Relaxed crystal structures

TaSe2 (P-6m2), relaxed in r2SCAN+rVV10:
{"group": "P-6m2", "cell": {"a": 3.455, "c": 25.866}, "sites": [["Ta", "1a", 0, 0, 0], ["Ta", "1d", "1/3", "2/3", 0.5], ["Ta", "2g", 0, 0, 0.2491], ["Se", "2g", 0, 0, 0.4356], ["Se", "2h", "1/3", "2/3", 0.0644], ["Se", "2i", "2/3", "1/3", 0.1849], ["Se", "2i", "2/3", "1/3", 0.3136]]}

PuTe3 (Cmcm), relaxed in r2SCAN+rVV10:
{"group": "Cmcm", "cell": {"a": 4.348, "b": 25.635, "c": 4.375}, "sites": [["Pu", "4c", 0, 0.17, 0.25], ["Te", "4c", 0, 0.297, 0.25], ["Te", "4c", 0, 0.5726, 0.25], ["Te", "4c", 0, 0.9278, 0.25]]}

VS3 (P21/m), relaxed in r2SCAN+rVV10:
{"group": "P2_1/m", "cell": {"a": 4.859, "b": 3.341, "c": 8.851, "beta": 97.57}, "sites": [["V", "2e", 0.2143, 0.25, 0.3495], ["S", "2e", 0.0349, 0.25, 0.8182], ["S", "2e", 0.6263, 0.25, 0.8242], ["S", "2e", 0.7382, 0.25, 0.4535]]}

VSe5 (Cmcm), relaxed in r2SCAN+rVV10:
{"group": "Cmcm", "cell": {"a": 3.553, "b": 13.451, "c": 11.98}, "sites": [["V", "4c", 0, 0.1847, 0.25], ["Se", "4c", 0, 0.8238, 0.25], ["Se", "8f", 0, 0.2842, 0.0661], ["Se", "8f", 0, 0.4289, 0.6546]]}

TiSe2 (P-3m1), relaxed in r2SCAN+rVV10:
{"group": "P-3m1", "cell": {"a": 3.543, "c": 6.083}, "sites": [["Ti", "1a", 0, 0, 0], ["Se", "2d", "1/3", "2/3", 0.2501]]}

CrSe2 (P-3m1), relaxed in optB88-vdW:
{"group": "P-3m1", "cell": {"a": 3.523, "c": 5.709}, "sites": [["Cr", "1a", 0, 0, 0], ["Se", "2d", "1/3", "2/3", 0.2536]]}

NdTe3 (Cmcm), relaxed in r2SCAN+rVV10:
{"group": "Cmcm", "cell": {"a": 4.391, "b": 26.335, "c": 4.337}, "sites": [["Nd", "4c", 0, 0.1692, 0.25], ["Te", "4c", 0, 0.2945, 0.25], ["Te", "4c", 0, 0.5717, 0.25], ["Te", "4c", 0, 0.9287, 0.25]]}
